Relaxed surfaces of Th2Ca6HfSc15O32 (Pm)

Miller indices refer to the conventional cell with roughly a = 9.5 Å, b = 6.3 Å, c = 11.2 Å, beta = 90.1°. A slab's termination, or an adsorbate's site, needn't be the most stable one. Unless it was free, the lattice is the bulk crystal's, which may come from another functional.

A (001) slab (6 Ca, 1 Hf, 32 O, 15 Sc and 2 Th atoms), relaxed in r2SCAN with the first 24 atoms held:
56
Lattice="6.3017 0 0 0 9.5085 0 0 0 26.0957" pbc="T T F"
O 1.578 8.723 11.08
O 4.724 8.723 11.08
Sc 0 0.669 11.45
Sc 1.595 3.988 11.416
Sc 4.707 3.988 11.416
Sc 3.151 0.77 11.464
Ca 0 7.095 11.985
Th 3.151 7.134 12.004
O 1.585 2.048 12.226
O 4.717 2.048 12.226
O 3.151 4.712 12.613
O 0 4.478 12.714
O 3.151 9.235 13.376
O 0 9.447 13.476
O 1.56 6.799 13.87
O 4.742 6.799 13.87
Ca 3.151 2.328 14.149
Th 0 2.363 14.102
Sc 0 5.52 14.639
Sc 3.151 5.436 14.652
Sc 1.569 8.749 14.701
Sc 4.732 8.749 14.701
O 1.578 3.961 15.004
O 4.723 3.961 15.004
O 1.544 4.738 7.995
O 4.758 4.738 7.995
Ca 1.577 2.482 8.613
Ca 4.724 2.482 8.613
O 0 7.523 8.656
O 3.151 7.529 8.796
Sc 3.151 5.472 8.923
Hf 0 5.501 8.961
Sc 1.581 8.774 9.01
Sc 4.72 8.774 9.01
O 0 0.808 9.316
O 3.151 0.794 9.338
O 3.151 3.538 10.023
O 0 3.58 10.022
O 1.553 5.895 10.563
O 4.749 5.895 10.563
O 1.559 1.156 15.466
O 4.742 1.156 15.466
O 0 8.243 16.028
O 3.151 8.264 16.021
O 0 5.525 16.786
O 3.151 5.531 16.804
Sc 1.583 3.968 17.066
Sc 4.719 3.968 17.066
Sc 0 0.69 17.187
Sc 3.151 0.715 17.165
O 0 2.766 17.317
O 3.151 2.777 17.418
Ca 1.58 7.251 17.453
Ca 4.722 7.251 17.453
O 1.582 9.426 18.061
O 4.72 9.426 18.061

A (001) slab (6 Ca, 1 Hf, 32 O, 15 Sc and 2 Th atoms), relaxed in r2SCAN with the first 24 atoms held:
56
Lattice="6.3017 0 0 0 9.5085 0 0 0 26.1755" pbc="T T F"
O 0 5.531 11.141
O 3.151 5.539 11.172
Sc 0 0.76 11.523
Sc 3.151 0.771 11.487
Sc 1.58 4.089 11.543
Sc 4.721 4.089 11.543
Ca 1.586 7.195 11.999
Ca 4.716 7.195 11.999
O 0 2.762 12.212
O 3.151 2.767 12.218
O 1.583 0.183 12.719
O 4.718 0.183 12.719
O 1.539 4.938 13.462
O 4.763 4.938 13.462
O 0 7.483 13.979
O 3.151 7.511 13.959
Ca 1.581 2.414 14.144
Ca 4.721 2.414 14.144
Sc 1.585 8.865 14.619
Sc 4.717 8.865 14.619
Hf 0 5.526 14.701
Sc 3.151 5.533 14.687
O 0 0.793 15.021
O 3.151 0.782 15.043
O 3.151 0.031 8.085
O 0 0.158 8.097
Ca 3.151 2.188 8.543
Th 0 2.299 8.641
O 1.605 6.742 8.71
O 4.697 6.742 8.71
Sc 3.151 5.548 9.102
Sc 0 5.661 9.147
Sc 1.606 8.764 9.051
Sc 4.696 8.764 9.051
O 1.513 3.999 9.358
O 4.789 3.999 9.358
O 1.554 1.283 10.09
O 4.748 1.283 10.09
O 0 8.384 10.616
O 3.151 8.405 10.617
O 0 3.649 15.548
O 3.151 3.637 15.569
O 1.545 6.01 16.081
O 4.756 6.01 16.081
O 1.647 8.745 16.806
O 4.655 8.745 16.806
Sc 3.151 0.895 17.045
Sc 0 0.759 17.085
Sc 1.558 3.983 17.155
Sc 4.743 3.983 17.155
O 1.541 1.972 17.475
O 4.76 1.972 17.475
Th 3.151 7.075 17.552
Ca 0 6.895 17.746
O 0 4.726 18.115
O 3.151 4.911 18.076

A (100) slab (12 Ca, 2 Hf, 64 O, 30 Sc and 4 Th atoms), relaxed in r2SCAN with the first 64 atoms held:
112
Lattice="6.3017 0 0 0 11.2178 0 0 0 34.5745" pbc="T T F"
O 1.56 4.785 12.183
O 4.742 4.785 12.183
Ca 0 6.671 12.475
Th 3.151 6.652 12.514
Ca 1.586 1.09 12.587
Ca 4.716 1.09 12.587
O 0 10.329 12.879
O 3.151 10.349 12.907
O 0 2.537 13.723
O 3.151 2.541 13.735
Sc 1.569 3.958 14.135
Sc 4.732 3.958 14.135
O 1.578 7.579 14.102
O 4.724 7.579 14.102
Sc 1.585 9.692 14.262
Sc 4.717 9.692 14.262
O 3.151 5.284 14.618
O 0 5.184 14.831
O 1.583 0.375 15.085
O 4.718 0.375 15.085
Sc 0 7.212 15.557
Sc 0 1.573 15.66
Sc 3.151 1.609 15.671
Sc 3.151 7.199 15.658
O 0 9.293 15.699
O 3.151 9.271 15.689
O 1.57 3.076 16.073
O 4.732 3.076 16.073
O 1.585 6.439 16.937
O 4.717 6.439 16.937
Ca 3.151 4.516 17.221
Th 0 4.564 17.256
Ca 1.581 10.173 17.318
Ca 4.721 10.173 17.318
O 0 0.888 17.663
O 3.151 0.882 17.668
O 0 8.718 18.518
O 3.151 8.695 18.493
O 1.578 3.665 18.856
O 4.723 3.665 18.856
Sc 1.595 7.253 18.875
Sc 4.707 7.253 18.875
Sc 1.58 1.56 18.989
Sc 4.721 1.56 18.989
O 0 5.956 19.368
O 3.151 6.057 19.602
O 1.539 10.861 19.841
O 4.763 10.861 19.841
Sc 3.151 4.02 20.331
O 3.151 1.934 20.437
O 0 1.965 20.43
Sc 0 4.033 20.414
Hf 0 9.623 20.432
Sc 3.151 9.637 20.439
O 1.541 8.17 20.826
O 4.761 8.17 20.826
O 1.56 4.805 21.691
O 4.742 4.805 21.691
Ca 0 6.691 21.983
Th 3.151 6.672 22.023
Ca 1.586 1.11 22.095
Ca 4.716 1.11 22.095
O 0 10.349 22.388
O 3.151 10.369 22.416
Ca 1.586 10.251 7.977
Ca 4.716 10.251 7.977
O 0 0.673 8.35
O 3.151 0.668 8.362
O 3.151 8.728 9.001
O 0 8.755 9.023
Sc 1.572 7.244 9.414
Sc 4.73 7.244 9.414
Sc 1.566 1.571 9.469
Sc 4.736 1.571 9.469
O 1.578 3.597 9.473
O 4.724 3.597 9.473
O 0 6.134 10.03
O 3.151 6.151 10.147
O 1.547 10.843 10.464
O 4.755 10.843 10.464
Sc 3.151 3.994 10.618
Sc 0 4.065 10.627
O 0 1.957 10.947
Hf 0 9.643 10.949
Sc 3.151 9.662 10.94
O 3.151 1.934 10.953
O 1.562 8.176 11.323
O 4.74 8.176 11.323
O 0 2.584 23.229
O 3.151 2.593 23.251
Sc 1.565 4.028 23.631
Sc 4.737 4.028 23.631
O 1.586 7.559 23.601
O 4.715 7.559 23.601
Sc 1.596 9.744 23.947
Sc 4.705 9.744 23.947
O 3.151 5.309 24.035
O 0 5.213 24.229
O 1.594 0.531 24.518
O 4.708 0.531 24.518
Sc 0 7.244 25.047
Sc 0 1.639 25.082
Sc 3.151 1.69 25.095
O 0 9.231 25.07
O 3.151 9.183 25.107
Sc 3.151 7.179 25.196
O 1.542 3.172 25.582
O 4.759 3.172 25.582
O 1.536 6.276 26.282
O 4.766 6.276 26.282
Th 0 4.627 26.73
Ca 3.151 4.567 26.768

A (101) slab (12 Ca, 2 Hf, 64 O, 30 Sc and 4 Th atoms), relaxed in r2SCAN with the first 44 atoms held:
112
Lattice="6.3017 0 0 0 14.7207 0 0 0 30.0259" pbc="T T F"
Sc 1.585 6.985 12.38
Sc 4.717 6.985 12.38
O 1.578 13.915 12.535
O 4.723 13.915 12.535
Ca 0 3.524 12.967
Th 3.151 3.535 13.009
Sc 3.151 0.418 13.43
O 0 11.025 13.417
O 3.151 11.023 13.424
Sc 0 0.482 13.485
O 1.578 5.269 13.622
O 4.724 5.269 13.622
O 0 7.609 13.735
O 3.151 7.585 13.741
O 1.56 1.896 13.962
O 4.742 1.896 13.962
Sc 1.58 12.394 13.995
Sc 4.721 12.394 13.995
Ca 1.581 9.326 14.402
Ca 4.721 9.326 14.402
O 0 13.634 14.833
O 3.151 13.615 14.859
Sc 0 5.928 14.97
Sc 3.151 5.983 15.056
O 3.151 3.85 15.499
O 0 3.911 15.725
O 1.539 11.481 15.884
O 4.763 11.481 15.884
Sc 1.569 2.525 15.986
Sc 4.732 2.525 15.986
O 0 8.99 16.258
O 3.151 8.957 16.254
O 1.585 6.23 16.523
O 4.717 6.23 16.523
O 0 1.175 16.59
O 3.151 1.185 16.596
Ca 1.586 14.057 16.657
Ca 4.716 14.057 16.657
Hf 0 10.918 17.134
Sc 3.151 10.933 17.131
Sc 1.595 8.103 17.477
Sc 4.707 8.103 17.477
Ca 3.151 4.945 17.982
Th 0 5.004 17.978
Sc 3.151 14.323 8.138
O 3.151 12.377 8.405
O 0 12.329 8.59
Sc 1.562 11.076 8.77
Sc 4.74 11.076 8.77
O 1.545 5.683 8.85
O 4.757 5.683 8.85
O 3.151 2.808 9.145
O 0 2.89 9.199
O 0 9.63 9.303
O 3.151 9.637 9.343
O 1.714 0.033 9.45
O 4.587 0.033 9.45
Ca 1.581 7.859 9.531
Ca 4.72 7.859 9.531
Sc 3.151 4.805 9.684
Hf 0 4.829 9.764
Sc 1.593 2.032 10.184
Sc 4.709 2.032 10.184
Th 0 13.653 10.54
O 1.577 11.616 10.776
O 4.725 11.616 10.776
Ca 3.151 13.415 10.894
O 0 6.645 10.993
O 3.151 6.656 10.993
O 1.578 3.979 11.162
O 4.724 3.979 11.162
Sc 3.151 10.25 11.439
O 0 1.278 11.461
Sc 0 10.271 11.463
O 3.151 1.579 11.631
O 1.573 8.981 11.805
O 4.729 8.981 11.805
O 3.151 12.895 17.932
O 1.569 3.105 18.041
O 4.733 3.105 18.041
O 0 12.683 18.146
O 1.54 10.064 18.386
O 4.762 10.064 18.386
Sc 0 1.65 18.679
Sc 3.151 1.664 18.677
O 0 7.4 18.652
O 3.151 7.598 18.727
O 1.564 0.393 19
O 4.737 0.393 19
Sc 1.718 12.892 19.603
Sc 4.583 12.892 19.603
O 1.57 5.353 19.756
O 4.732 5.353 19.756
Ca 0 9.532 20.155
Th 3.151 9.775 20.402
O 0 2.401 20.715
Sc 3.151 6.605 20.663
O 3.151 2.377 20.758
Sc 0 6.649 20.781
O 3.151 13.775 20.817
O 0 13.636 20.881
O 1.591 7.999 21.046
O 4.711 7.999 21.046
O 1.433 11.189 21.06
O 4.869 11.189 21.06
Sc 1.577 3.912 21.227
Sc 4.725 3.912 21.227
Ca 1.582 0.607 21.394
Ca 4.72 0.607 21.394
O 0 4.961 21.922
O 3.151 4.957 21.902
Sc 0 12.118 22.067

A (10-1) slab (12 Ca, 2 Hf, 64 O, 30 Sc and 4 Th atoms), relaxed in r2SCAN with the first 44 atoms held:
112
Lattice="6.3017 0 0 0 14.6902 0 0 0 30.0698" pbc="T T F"
Sc 1.58 13.235 12.384
Sc 4.721 13.235 12.384
O 1.578 6.296 12.554
O 4.724 6.296 12.554
Ca 3.151 1.942 12.95
Th 0 1.956 13.007
Sc 0 5.074 13.426
O 0 9.183 13.403
O 3.151 9.18 13.437
Sc 3.151 4.998 13.494
O 1.578 0.234 13.645
O 4.723 0.234 13.645
O 0 12.611 13.744
O 3.151 12.582 13.73
O 1.585 3.592 13.978
O 4.717 3.592 13.978
Sc 1.585 7.802 14.044
Sc 4.717 7.802 14.044
Ca 1.586 10.881 14.461
Ca 4.716 10.881 14.461
O 0 6.568 14.881
O 3.151 6.558 14.859
Sc 3.151 14.242 14.999
Sc 0 14.197 15.071
O 0 1.65 15.518
O 3.151 1.576 15.762
O 1.583 8.719 15.902
O 4.718 8.719 15.902
Sc 1.595 2.958 15.982
Sc 4.707 2.958 15.982
O 0 11.248 16.264
O 3.151 11.244 16.274
O 1.56 13.959 16.544
O 4.742 13.959 16.544
O 3.151 4.304 16.624
O 0 4.305 16.657
Ca 1.581 6.191 16.685
Ca 4.721 6.191 16.685
Sc 0 9.26 17.115
Sc 3.151 9.281 17.147
Sc 1.569 12.065 17.496
Sc 4.732 12.065 17.496
Ca 0 0.517 17.987
Th 3.151 0.477 18.005
Sc 0 5.846 8.157
O 0 7.799 8.441
O 3.151 7.877 8.584
Sc 1.596 9.113 8.732
Sc 4.705 9.113 8.732
O 1.579 14.495 8.876
O 4.723 14.495 8.876
O 0 2.718 9.14
O 3.151 2.64 9.24
O 3.151 10.545 9.331
O 0 10.562 9.425
O 1.441 5.46 9.454
O 4.861 5.46 9.454
Ca 1.583 12.392 9.504
Ca 4.719 12.392 9.504
Sc 0 0.692 9.668
Sc 3.151 0.667 9.737
Sc 1.568 3.426 10.194
Sc 4.734 3.426 10.194
Th 3.151 6.523 10.559
O 1.542 8.586 10.795
O 4.76 8.586 10.795
Ca 0 6.734 10.895
O 0 13.506 11.027
O 3.151 13.477 11.014
O 1.535 1.558 11.233
O 4.767 1.558 11.233
Hf 0 9.938 11.449
O 3.151 4.248 11.491
Sc 3.151 9.905 11.467
O 0 3.961 11.657
O 1.559 11.191 11.853
O 4.742 11.191 11.853
O 0 7.308 17.969
O 1.544 2.402 18.074
O 4.758 2.402 18.074
O 3.151 7.509 18.186
O 1.57 10.148 18.423
O 4.732 10.148 18.423
Hf 0 3.808 18.707
Sc 3.151 3.794 18.71
O 0 12.638 18.735
O 3.151 12.807 18.677
O 1.564 5.083 19.035
O 4.738 5.083 19.035
Sc 1.442 7.355 19.617
Sc 4.859 7.355 19.617
O 1.589 0.155 19.793
O 4.713 0.155 19.793
Ca 3.151 10.642 20.146
Th 0 10.426 20.401
O 0 3.12 20.713
O 3.151 3.096 20.747
Sc 0 13.585 20.668
O 0 6.435 20.838
Sc 3.151 13.527 20.805
O 3.151 6.572 20.913
O 1.726 9.018 21.088
O 4.575 9.018 21.088
O 1.566 12.194 21.057
O 4.735 12.194 21.057
Sc 1.588 1.574 21.279
Sc 4.714 1.574 21.279
Ca 1.576 4.925 21.455
Ca 4.726 4.925 21.455
O 0 0.548 21.93
O 3.151 0.521 21.967
Sc 3.151 8.097 22.101
